Relaxed structures from a DFT study of one N2 molecule in amorphous Al2SiO5

They can include metastable forms, forms that only their symmetry keeps from distorting, and reference structures, such as a clean host or a free molecule. Many lattices were held, and may come from another functional. Learned potentials proposed many of the starting structures, and made any amorphous part.

A cell of the film with one added N2 (28 Al, 2 N, 70 O and 14 Si atoms), relaxed in r2SCAN+rVV10:
114
Lattice="11.0109 -0.311 -0.2286 -0.3067 11.0118 0.2055 -0.2306 0.2105 10.8225" pbc="T T T"
Si 9.402 2.569 0.03
O 8.056 6.395 0.045
O 7.91 1.947 0.32
O 1.333 3.655 0.343
O 9.726 4.269 0.294
O 1.582 0.846 0.64
N 6.619 4.455 0.724
Al 2.667 6.542 0.665
Al 0.1 7.943 0.801
O 1.046 9.408 0.777
O 10.392 1.865 1.012
O 5.6 0.964 1.135
Al 0.345 4.786 1.346
Al 4.12 9.552 1.252
O 1 6.423 1.353
O 3.615 7.858 1.358
N 7.237 3.995 1.524
O 3.531 5.205 1.516
Si 7.233 1.179 1.589
O 6.207 6.725 1.616
Al 1.112 2.26 1.677
O 9.786 7.669 1.727
O 7.462 10.655 1.818
Al 8.088 6.866 1.852
Si 1.378 10.545 1.968
O 2.925 2.531 2.127
O 3.095 10.733 2.108
Al 4.258 1.345 2.313
O 5.425 9.118 2.408
Al 4.873 7.367 2.543
Si 3.648 3.972 2.558
O 5.101 3.273 2.718
O 0.744 3.88 2.767
O 1.063 0.808 2.898
Si 6.913 9.606 2.915
O 7.317 1.862 3.011
O 7.875 8.312 3.009
O 8.383 5.645 3.095
Al 9.69 8.619 3.248
O 1.073 9.39 3.196
O 9.625 10.27 3.719
Si 10.9 0.47 3.879
O 4.989 0.999 3.851
O 10.28 1.927 3.971
Al 6.139 2.669 4.064
O 3.143 4.385 4.057
O 4.28 6.974 4.071
Al 0.249 3.634 4.445
O 6.681 10.187 4.369
Si 8.556 4.97 4.52
O 10.437 7.76 4.575
Al 1.171 8.434 4.6
O 10.219 4.691 4.71
Al 3.094 5.996 4.798
O 1.504 6.717 4.835
O 7.435 3.863 4.925
Si 5.362 10.868 5.024
O 5.107 3.222 5.435
O 4.292 9.742 5.351
O 0.655 0.599 5.571
O 1.471 3.376 5.723
O 8.665 6.078 5.78
Al -0.245 6.595 5.763
O 6.281 0.806 5.938
Al 3.374 3.527 5.886
O 1.702 9.2 6.125
O 3.496 5.351 6.394
Al 6.284 3.763 6.639
Al 3.409 9.062 6.633
O 10.22 2.182 6.811
O 6.32 5.626 6.818
O 3.087 1.98 6.864
Al 0.985 2.075 6.927
Al 0.504 10.277 6.934
Si 7.798 6.289 7.169
O 0.25 7.096 7.305
O 7.45 2.628 7.413
O 7.587 7.803 7.508
O 10.017 9.658 7.482
Al 6.665 0.686 7.6
Al 4.67 6.062 7.563
O 4.206 7.821 7.633
Si 8.989 2.154 7.801
O 1.603 0.39 7.871
O 4.933 3.912 7.857
O 8.489 0.546 7.998
Si 3.448 0.833 7.982
O 3.457 10.215 7.971
O 6.096 9.997 8.259
O 5.152 1.21 8.43
O 8.415 5.425 8.375
O 1.104 2.618 8.787
Si 9.332 10.372 8.757
Al 0.651 6.85 8.941
Al 7.146 8.737 8.865
Al 4.649 9.257 9.023
O 0.268 5.148 9.126
O 9.314 2.768 9.257
O 2.834 4.462 9.273
O 10.613 0.236 9.409
Si 4.412 4.128 9.361
Si 1.303 4.023 9.543
O 5.021 5.697 9.481
O 3.07 1.128 9.579
Al 1.255 1 9.679
O 8.486 9.383 9.68
O 2.107 7.197 9.848
O 5.799 8.105 9.837
Al 9.107 5.83 9.904
O 10.35 7.093 9.864
Al 4.755 1.234 10.201
O 4.793 3.024 10.414
O 4.38 10.289 10.506
Al 6.033 6.593 10.678

A cell of the film with one added N2 (28 Al, 2 N, 70 O and 14 Si atoms), relaxed in r2SCAN+rVV10:
114
Lattice="11.0109 -0.311 -0.2286 -0.3067 11.0118 0.2055 -0.2306 0.2105 10.8225" pbc="T T T"
O 7.945 6.258 -0.037
Si 9.355 2.691 0.069
O 9.724 4.35 0.332
O 7.804 2.29 0.37
O 1.322 3.779 0.368
O 1.74 0.964 0.498
Al 2.559 6.642 0.531
O 0.872 9.515 0.603
Al -0.016 8.002 0.691
O 10.376 1.896 0.957
O 5.479 1.149 1.101
Al 4.084 9.577 1.074
O 3.564 7.914 1.176
O 0.921 6.518 1.266
O 7.619 -0.15 1.395
Al 0.313 4.88 1.399
O 3.396 5.345 1.442
Si 7.115 1.4 1.539
O 6.115 6.604 1.531
Al 1.128 2.327 1.579
O 9.662 7.589 1.597
Al 7.976 6.774 1.768
Si 1.337 10.559 1.811
O 3.061 10.697 1.995
O 2.997 2.671 2.106
O 5.405 9.108 2.139
Al 4.083 1.284 2.236
Al 4.796 7.377 2.387
Si 3.684 4.156 2.5
O 5.239 3.829 2.637
Si 6.83 9.726 2.65
O 1.089 0.827 2.717
O 0.657 3.865 2.768
O 7.746 8.389 2.797
O 7.26 2.079 2.958
O 8.305 5.626 3.045
Al 9.559 8.616 3.037
O 1.08 9.38 3.007
O 9.496 10.342 3.104
Si 10.878 0.274 3.619
O 4.838 1.251 3.783
Al 6.131 3.029 3.914
O 4.236 7.081 3.947
O 3.063 4.519 3.998
O 6.455 10.432 4.018
O 10.494 1.719 4.162
O 10.311 7.857 4.424
Al 0.22 3.599 4.453
Si 8.553 5.054 4.501
O 10.211 4.732 4.637
Al 1.008 8.811 4.637
Si 5.533 0.04 4.659
Al 3.004 6.183 4.703
O 1.446 6.975 4.754
O 7.464 3.944 4.947
O 4.169 9.89 5.172
O 0.213 10.683 5.23
O 5.13 3.433 5.34
Al -0.213 6.706 5.586
N 7.991 9.093 5.629
O 8.636 6.184 5.724
O 1.47 3.47 5.75
Al 3.392 3.687 5.764
N 8.398 10.115 5.788
O 6.182 0.796 5.894
O 3.477 5.531 6.3
O 1.716 9.154 6.292
Al 3.437 9.188 6.547
Al 6.285 3.872 6.593
O 3.338 2.101 6.678
O 10.149 2.495 6.801
O 6.337 5.742 6.79
Al 0.473 10.325 6.919
Al 0.86 2.437 7.075
Si 7.854 6.304 7.175
O 0.095 7.092 7.201
O 7.411 2.668 7.357
O 1.326 0.761 7.533
Al 6.777 0.751 7.498
Al 4.681 6.197 7.462
O 4.282 7.99 7.587
O 10.139 9.622 7.704
Si 3.785 1.067 7.79
Si 8.951 2.309 7.818
O 4.888 4.064 7.795
O 7.701 7.735 7.796
O 3.544 10.434 7.815
O 8.582 0.654 7.949
O 6.205 10.075 8.215
O 8.454 5.297 8.277
O 5.337 1.348 8.424
O 1.132 2.847 8.806
Al 0.508 6.992 8.838
Si 9.403 10.5 8.841
Al 4.701 9.404 8.918
Al 7.215 8.852 8.976
O 0.193 5.284 9.174
O 3.108 1.274 9.287
O 9.249 2.862 9.29
Si 4.385 4.282 9.311
O 2.813 4.688 9.291
O 10.666 0.46 9.398
O 5.027 5.822 9.434
Al 1.319 1.167 9.523
Si 1.295 4.235 9.593
O 1.963 7.359 9.736
Al 9.078 5.793 9.829
O 10.197 7.174 9.766
O 8.498 9.602 9.805
O 5.791 8.288 9.884
Al 4.725 1.382 10.147
O 4.749 3.164 10.345
O 4.332 10.452 10.382
Al 5.98 6.719 10.6
